Relaxed surfaces of Pd5CoSiGe2 (Amm2)

Miller indices refer to the conventional cell with roughly a = 3.4 Å, b = 11.4 Å, c = 6.7 Å. A slab's termination, or an adsorbate's site, needn't be the most stable one. Unless it was free, the lattice is the bulk crystal's, which may come from another functional.

A (131) slab (10 Co, 20 Ge, 50 Pd and 10 Si atoms), relaxed in r2SCAN with the first 26 atoms held:
90
Lattice="9.5052 0 0 0.0898 11.5164 0 0 0 24.9738" pbc="T T F"
Si 7.948 0.052 10.709
Pd 0.833 5.755 10.677
Si 3.241 5.81 10.709
Pd 5.631 11.513 10.677
Ge 1.979 1.968 11.892
Ge 6.744 3.888 11.89
Ge 6.776 7.726 11.892
Ge 2.036 9.647 11.89
Pd 4.574 2.278 12.116
Pd 9.371 8.036 12.116
Co 9.398 3.624 12.178
Co 4.69 9.383 12.178
Pd 7.343 1.597 12.527
Pd 2.559 4.32 12.473
Pd 2.635 7.355 12.527
Pd 7.356 10.078 12.473
Pd 0.237 0.003 12.564
Pd 5.034 5.761 12.564
Pd 3.086 0.016 13.052
Si 5.493 0.071 13.084
Si 0.785 5.829 13.084
Pd 7.883 5.774 13.052
Ge 9.029 1.987 14.267
Ge 4.289 3.908 14.265
Ge 4.321 7.745 14.267
Ge 9.086 9.666 14.265
Ge 6.638 1.979 7.251
Ge 1.674 3.839 7.334
Ge 1.93 7.737 7.251
Ge 6.472 9.597 7.334
Pd 9.248 2.212 7.412
Pd 4.54 7.97 7.412
Co 4.602 3.385 7.588
Co 9.4 9.143 7.588
Pd 4.954 0.144 7.82
Pd 7.24 4.293 7.836
Pd 0.247 5.902 7.82
Pd 2.533 10.051 7.836
Pd 2.5 1.634 7.937
Pd 7.298 7.392 7.937
Si 0.702 0.055 8.04
Si 5.5 5.814 8.04
Pd 3.096 5.674 8.253
Pd 7.893 11.432 8.253
Ge 9.175 3.885 9.42
Ge 4.468 9.643 9.42
Ge 4.386 1.939 9.557
Ge 9.184 7.697 9.557
Pd 7.074 2.257 9.832
Pd 2.366 8.015 9.832
Co 2.328 3.589 9.867
Co 7.126 9.348 9.867
Pd 5.029 4.364 10.035
Pd 0.321 10.122 10.035
Pd 0.327 1.556 10.094
Pd 5.124 7.314 10.094
Pd 7.533 5.733 10.238
Pd 2.825 11.491 10.238
Co 7.005 3.533 14.516
Co 2.297 9.291 14.516
Pd 2.187 2.337 14.565
Pd 6.984 8.095 14.565
Pd 7.324 0.047 14.907
Pd 5.01 1.663 14.883
Pd 0.133 4.321 14.859
Pd 2.616 5.806 14.907
Pd 0.303 7.421 14.883
Pd 4.931 10.079 14.859
Pd 0.709 0.008 15.323
Pd 5.506 5.766 15.323
Si 3.132 0.165 15.504
Si 7.93 5.923 15.504
Pd 9.175 2.2 16.812
Co 4.502 3.521 16.799
Pd 4.467 7.959 16.812
Co 9.3 9.279 16.799
Ge 6.575 1.976 16.922
Ge 1.663 3.823 16.872
Ge 1.867 7.734 16.922
Ge 6.461 9.581 16.872
Pd 4.897 0.121 17.211
Pd 7.217 4.358 17.169
Pd 0.189 5.879 17.211
Pd 2.51 10.116 17.169
Pd 2.443 1.528 17.322
Pd 7.24 7.286 17.322
Pd 3.071 5.668 17.642
Pd 7.869 11.426 17.642
Si 0.587 0.018 17.738
Si 5.385 5.776 17.738

A (131) slab (10 Co, 20 Ge, 50 Pd and 10 Si atoms, net moment 0.3 μB), relaxed in r2SCAN with the first 32 atoms held:
90
Lattice="9.5052 0 0 0.0898 11.5164 0 0 0 26.1568" pbc="T T F"
Ge 9.029 1.987 11.892
Ge 4.289 3.908 11.89
Ge 4.321 7.745 11.892
Ge 9.086 9.666 11.89
Pd 2.119 2.297 12.116
Pd 6.916 8.056 12.116
Co 6.942 3.644 12.178
Co 2.235 9.402 12.178
Pd 4.888 1.616 12.527
Pd 0.104 4.339 12.473
Pd 0.18 7.375 12.527
Pd 4.901 10.097 12.473
Pd 7.287 0.022 12.564
Pd 2.579 5.78 12.564
Pd 0.63 0.035 13.052
Si 3.038 0.09 13.084
Pd 5.428 5.793 13.052
Si 7.835 5.848 13.084
Ge 6.574 2.006 14.267
Ge 1.834 3.927 14.265
Ge 1.866 7.764 14.267
Ge 6.631 9.685 14.265
Pd 9.169 2.317 14.491
Pd 4.461 8.075 14.491
Co 4.487 3.663 14.553
Co 9.285 9.421 14.553
Pd 7.154 4.358 14.848
Pd 2.446 10.116 14.848
Pd 4.832 0.041 14.939
Pd 2.432 1.635 14.902
Pd 0.124 5.799 14.939
Pd 7.23 7.394 14.902
Ge 9.021 3.882 7.266
Ge 8.814 7.785 7.295
Ge 4.246 9.654 7.274
Pd 2.176 8.22 7.512
Pd 6.988 2.53 7.572
Co 6.838 9.315 7.614
Co 1.986 3.675 7.674
Pd 0.176 1.562 7.764
Pd 7.311 5.688 7.839
Pd 4.907 7.377 7.838
Pd 4.66 4.316 7.853
Pd 9.462 10.086 7.888
Pd 2.544 11.302 7.908
Si 3.036 5.955 8.042
Si 7.742 0.229 8.06
Pd 5.386 0.05 8.3
Pd 0.642 5.865 8.303
Ge 2.143 1.902 9.321
Ge 6.829 7.681 9.464
Ge 6.527 3.908 9.557
Ge 1.828 9.674 9.594
Pd 4.584 2.26 9.777
Co 0.149 3.446 9.789
Co 4.847 9.273 9.804
Pd 9.384 8.026 9.857
Pd 2.673 4.417 10.045
Pd 7.451 10.146 10.05
Pd 2.659 7.375 10.123
Pd 0.305 0.213 10.214
Pd 7.32 1.595 10.153
Pd 5.102 5.899 10.231
Pd 7.953 5.69 10.643
Si 5.538 0.048 10.696
Si 0.854 5.801 10.72
Pd 3.234 11.484 10.674
Pd 7.69 0.071 15.345
Pd 2.973 5.835 15.338
Si 0.577 0.094 15.507
Si 5.37 5.853 15.514
Ge 4.158 2.048 16.654
Co 1.705 3.852 16.739
Co 6.672 9.457 16.717
Pd 6.668 2.311 16.837
Pd 1.843 8.099 16.791
Ge 4.019 9.617 16.825
Ge 8.685 3.953 16.858
Ge 8.668 7.864 16.906
Pd 9.414 1.602 17.287
Pd 4.485 4.409 17.25
Pd 7.048 5.863 17.251
Pd 4.621 7.295 17.271
Pd 9.343 10.184 17.269
Pd 2.345 11.454 17.289
Pd 5.116 0.057 17.737
Si 7.431 0.124 17.736
Si 2.671 5.929 17.718
Pd 0.359 5.919 17.784
Ge 2.141 2.14 18.315

A (102) slab (10 Co, 20 Ge, 50 Pd and 10 Si atoms), relaxed in r2SCAN with the first 26 atoms held:
90
Lattice="7.4393 0 0 -2.6191 14.643 0 0 0 25.0089" pbc="T T F"
Ge 5.739 0.929 10.709
Ge -0.091 5.808 10.709
Ge 4.429 8.251 10.709
Ge -1.4 13.13 10.709
Si 2.047 2.439 11.913
Si 0.737 9.76 11.913
Pd 3.626 4.326 11.988
Pd 2.316 11.648 11.988
Pd 1.96 0.096 12.46
Pd -0.245 1.94 12.46
Co 5.467 6.522 12.478
Pd 0.65 7.417 12.46
Pd -1.555 9.261 12.46
Co 4.157 13.844 12.478
Pd 4.339 1.657 12.805
Pd 0.872 4.556 12.804
Pd 3.029 8.978 12.805
Pd -0.437 11.877 12.804
Ge 5.78 3.934 13.096
Ge 2.861 6.376 13.096
Ge 4.47 11.255 13.096
Ge 1.551 13.698 13.096
Si 0.478 0.565 14.3
Si -0.831 7.886 14.3
Pd 2.057 2.452 14.375
Pd 0.748 9.773 14.375
Pd 0.727 0.859 7.244
Pd -0.582 8.181 7.244
Si 5.338 6.368 7.34
Si 4.028 13.689 7.34
Pd 5.154 3.983 7.656
Pd 3.021 5.775 7.662
Pd 3.844 11.305 7.656
Pd 1.711 13.097 7.662
Co 2.523 3.019 7.79
Co 1.214 10.34 7.79
Ge 2.996 0.513 8.037
Ge -0.022 3.03 8.039
Ge 1.686 7.834 8.037
Ge -1.331 10.352 8.039
Pd 5.536 1.086 8.19
Pd 0.101 5.629 8.188
Pd 4.226 8.408 8.19
Pd -1.208 12.95 8.188
Si 3.574 4.266 9.453
Si 2.265 11.588 9.453
Pd 5.117 6.105 9.769
Pd 3.807 13.426 9.769
Co 0.871 1.042 10.01
Co -0.438 8.363 10.01
Pd 3.496 1.922 10.093
Pd 1.28 3.778 10.094
Pd 2.186 9.244 10.093
Pd -0.029 11.099 10.094
Pd 5.907 3.454 10.351
Pd 2.376 6.419 10.366
Pd 4.597 10.776 10.351
Pd 1.066 13.741 10.366
Co 3.827 4.557 14.735
Co 2.518 11.878 14.735
Pd -0.984 5.525 14.916
Pd 4.31 7.318 14.917
Pd -2.293 12.846 14.916
Pd 3.001 14.639 14.917
Pd 6.745 2.643 15.133
Pd 1.421 7.1 15.133
Pd 5.435 9.964 15.133
Pd 0.112 14.421 15.133
Ge 4.209 2.02 15.557
Ge 1.253 4.493 15.557
Ge 2.899 9.342 15.557
Ge -0.056 11.815 15.557
Pd 0.614 0.728 16.757
Pd -0.695 8.049 16.757
Si 5.164 6.159 16.988
Si 3.854 13.481 16.988
Pd 5.034 3.797 17.099
Pd 2.859 5.619 17.097
Pd 3.725 11.119 17.099
Pd 1.549 12.941 17.097
Co 2.407 2.87 17.248
Co 1.097 10.191 17.248
Pd 5.296 0.923 17.561
Pd -0.016 5.368 17.563
Pd 3.987 8.244 17.561
Pd -1.325 12.69 17.563
Ge 2.866 0.324 17.728
Ge -0.182 2.871 17.731
Ge 1.557 7.646 17.728
Ge -1.491 10.193 17.731

A (010) slab (4 Co, 8 Ge, 20 Pd and 4 Si atoms), relaxed in r2SCAN:
36
Lattice="3.4159 0 0 0 13.3424 0 0 0 24.5029" pbc="T T F"
Pd 1.708 1.776 7.377
Pd 1.708 8.447 7.377
Ge 0 6.665 7.471
Ge 0 13.336 7.471
Pd 0 4.213 7.872
Pd 0 10.885 7.872
Co 1.708 5.988 9.215
Co 1.708 12.659 9.215
Si 1.708 3.416 9.313
Si 1.708 10.087 9.313
Pd 0 1.65 9.502
Pd 0 8.322 9.502
Pd 0 4.385 10.773
Pd 0 11.056 10.773
Ge 0 0.127 11.353
Ge 0 6.799 11.353
Pd 1.708 2.258 11.693
Pd 1.708 8.929 11.693
Pd 1.708 5.594 12.812
Pd 1.708 12.265 12.812
Ge 0 3.462 13.15
Ge 0 10.133 13.15
Pd 0 1.048 13.731
Pd 0 7.719 13.731
Pd 0 4.983 15.002
Pd 0 11.655 15.002
Si 1.708 0.077 15.191
Si 1.708 6.749 15.191
Co 1.708 2.649 15.287
Co 1.708 9.321 15.287
Pd 0 0.874 16.632
Pd 0 7.545 16.632
Ge 0 3.325 17.033
Ge 0 9.996 17.033
Pd 1.708 5.106 17.127
Pd 1.708 11.777 17.127

A (011) slab (2 Co, 4 Ge, 10 Pd and 2 Si atoms, net moment 0.1 μB), relaxed in r2SCAN with the first 6 atoms held:
18
Lattice="3.4159 0 0 0 6.6087 0 0 0 24.4505" pbc="T T F"
Pd 0 4.244 10.868
Ge 0 0.06 11.244
Pd 1.708 2.027 11.552
Co 1.708 5.433 12.898
Ge 0 3.383 13.164
Pd 0 0.894 13.591
Co 1.708 1.798 7.344
Ge 0 6.605 7.348
Pd 0 4.077 7.77
Pd 1.708 5.911 9.191
Pd 0 1.661 9.348
Si 1.708 3.375 9.271
Pd 0 5.024 14.985
Pd 1.708 2.666 15.093
Si 1.708 0.12 15.163
Pd 0 0.932 16.63
Ge 0 3.398 17.001
Pd 1.708 5.191 17.165

A (122) slab (10 Co, 20 Ge, 50 Pd and 10 Si atoms, net moment 0.5 μB), relaxed in r2SCAN with the first 28 atoms held:
90
Lattice="9.5052 0 0 -4.505 12.4221 0 0 0 25.2888" pbc="T T F"
Ge 4.492 5.271 10.84
Ge 2.239 11.483 10.84
Co 7.145 4.917 11.006
Co 4.893 11.128 11.006
Pd 0.306 5.447 11.544
Pd -1.946 11.658 11.544
Pd 5.034 0.533 12.179
Pd 2.782 6.744 12.179
Ge 6.776 2.605 12.309
Ge 4.524 8.816 12.309
Pd 7.883 0.358 12.635
Pd -0.134 2.807 12.635
Pd 5.631 6.569 12.635
Pd -2.386 9.018 12.635
Si 0.785 0.397 12.685
Si -1.467 6.608 12.685
Pd 2.635 2.02 12.755
Pd 0.383 8.231 12.755
Ge 2.036 4.381 13.042
Ge -0.216 10.592 13.042
Co 4.69 4.027 13.207
Co 2.437 10.238 13.207
Pd 7.356 4.557 13.745
Pd 5.104 10.768 13.745
Pd 0.327 5.853 14.38
Pd -1.926 12.064 14.38
Ge 4.321 1.715 14.511
Ge 2.068 7.926 14.511
Pd 5.024 7.186 7.372
Ge 2.148 4.368 7.964
Pd -1.861 8.766 7.978
Ge -0.142 10.581 7.976
Pd 0.38 2.606 8.052
Pd 3.198 2.066 8.248
Si 5.628 2.271 8.295
Pd 4.694 4.53 8.333
Pd 1 8.372 8.259
Si 3.412 8.592 8.269
Ge 9.261 0.065 8.408
Pd 7.383 3.882 8.446
Ge 7.044 6.288 8.436
Pd 5.246 10.1 8.402
Pd 2.583 10.875 8.399
Co 0.101 5.606 8.832
Co -2.151 11.867 8.809
Pd 2.803 6.417 9.247
Pd 4.995 0.156 9.285
Pd 7.521 1.324 9.697
Pd 5.271 7.696 10.046
Ge -2.548 9.693 10.139
Ge -0.415 3.465 10.173
Pd 0.847 1.226 10.43
Pd -1.385 7.426 10.42
Si 1.004 7.453 10.428
Si 3.248 1.295 10.462
Pd 2.383 3.734 10.494
Pd 0.11 9.933 10.529
Pd 5.117 2.889 10.598
Pd 2.814 9.093 10.605
Pd 6.908 1.906 14.81
Pd 3.186 5.623 14.796
Pd 4.629 8.12 14.81
Pd 0.929 11.876 14.802
Pd 0.216 1.09 14.909
Si 5.602 5.694 14.928
Pd -2.048 7.302 14.989
Si 3.326 11.904 14.954
Ge -0.357 3.499 15.176
Co -0.118 9.352 15.205
Ge -2.721 9.724 15.25
Co 2.318 2.827 15.756
Pd 4.866 3.678 16.047
Pd 2.515 9.864 16.076
Pd 7.404 4.833 16.578
Pd 5.018 11.177 16.599
Pd 4.267 0.998 16.917
Ge -0.435 6.713 16.894
Pd 2.133 7.101 16.932
Ge 1.716 0.737 16.985
Pd 7.09 0.177 17.122
Pd 0.757 4.565 17.076
Si 3.074 4.859 17.086
Pd 4.986 6.416 17.092
Pd -1.674 10.965 17.093
Si 0.662 11.128 17.101
Co -0.481 2.128 17.206
Co -2.68 8.471 17.338
Ge 6.603 2.58 17.399
Ge 4.381 8.834 17.366
Pd 0.108 8.916 17.73

A (140) slab (10 Co, 20 Ge, 50 Pd and 10 Si atoms, net moment 0.1 μB), relaxed in r2SCAN with the first 28 atoms held:
90
Lattice="9.5052 0 0 -4.8205 12.4929 0 0 0 25.2264" pbc="T T F"
Ge -0.161 3.566 10.79
Ge 2.181 9.812 10.79
Pd 2.434 3.938 10.879
Pd 4.777 10.184 10.879
Pd 5.203 3.464 11.519
Pd -1.96 9.711 11.519
Ge 9.312 0.016 12.247
Pd 7.602 2.003 12.159
Ge 2.149 6.262 12.247
Pd 0.439 8.25 12.159
Pd 5.127 0.636 12.622
Pd 0.946 2.201 12.605
Si 3.353 2.264 12.614
Co 4.803 6.127 12.615
Pd -2.036 6.882 12.622
Pd 3.288 8.448 12.605
Si 5.696 8.511 12.614
Co -2.36 12.374 12.615
Ge 6.889 4.486 12.98
Ge -0.274 10.733 12.98
Pd -0.021 4.859 13.068
Pd 2.321 11.105 13.068
Pd 2.748 4.385 13.708
Pd 5.09 10.632 13.708
Pd 5.147 2.924 14.348
Pd -2.016 9.171 14.348
Ge 6.857 0.936 14.436
Ge -0.306 7.183 14.436
Pd 0.402 1.826 7.445
Pd 2.992 0.04 7.942
Ge 7.082 4.461 7.899
Pd 5.337 6.244 8.045
Ge -0.13 10.708 7.953
Si 8.291 0.246 8.211
Pd 5.898 0.363 8.243
Pd -1.279 6.645 8.218
Si 1.109 6.575 8.21
Pd -4.299 11.232 8.204
Ge 2.562 2.527 8.323
Pd 2.768 4.968 8.277
Co 0.115 4.247 8.402
Ge 4.799 8.826 8.389
Co 2.57 10.428 8.494
Pd 5.03 3.225 8.748
Pd -2.175 9.357 8.714
Pd 7.728 2.455 9.221
Pd 0.522 8.726 9.231
Pd 2.991 7.527 9.585
Pd 0.606 0.979 10.044
Ge 4.423 5.403 10.146
Ge -2.589 11.571 10.059
Pd 3.452 1.333 10.393
Si 5.839 1.412 10.375
Co 7.244 5.195 10.401
Si -1.337 7.62 10.376
Pd 5.771 7.562 10.434
Pd 0.467 6 10.465
Co 0.097 11.455 10.455
Pd 2.747 12.245 10.484
Pd 0.872 9.374 14.737
Co -0.018 0.814 14.804
Pd 2.664 1.62 14.831
Si 0.908 3.243 14.837
Pd 7.987 3.189 14.752
Co 2.392 7.029 14.82
Pd 5.03 7.857 14.794
Si 3.263 9.479 14.865
Ge 4.608 5.331 15.079
Ge -2.719 11.615 15.163
Pd -0.246 11.975 15.181
Pd 7.076 5.975 15.629
Pd 0.223 5.274 15.999
Pd 2.505 11.523 15.995
Pd 2.729 4.086 16.484
Pd 4.993 10.238 16.513
Co -0.216 7.909 16.732
Co 7.133 1.628 16.812
Ge -2.928 8.147 16.839
Ge 4.09 1.944 16.92
Pd 0.245 2.521 16.985
Pd 5.567 3.902 16.955
Si 7.877 4.018 17.014
Pd 2.497 8.763 17.01
Pd -1.677 10.239 17.023
Si 0.62 10.248 17.006
Pd 4.458 6.574 17.169
Ge 9.157 0.094 17.298
Pd 2.135 0.339 17.281
Ge 1.976 6.373 17.307
Pd 5.299 0.019 17.772
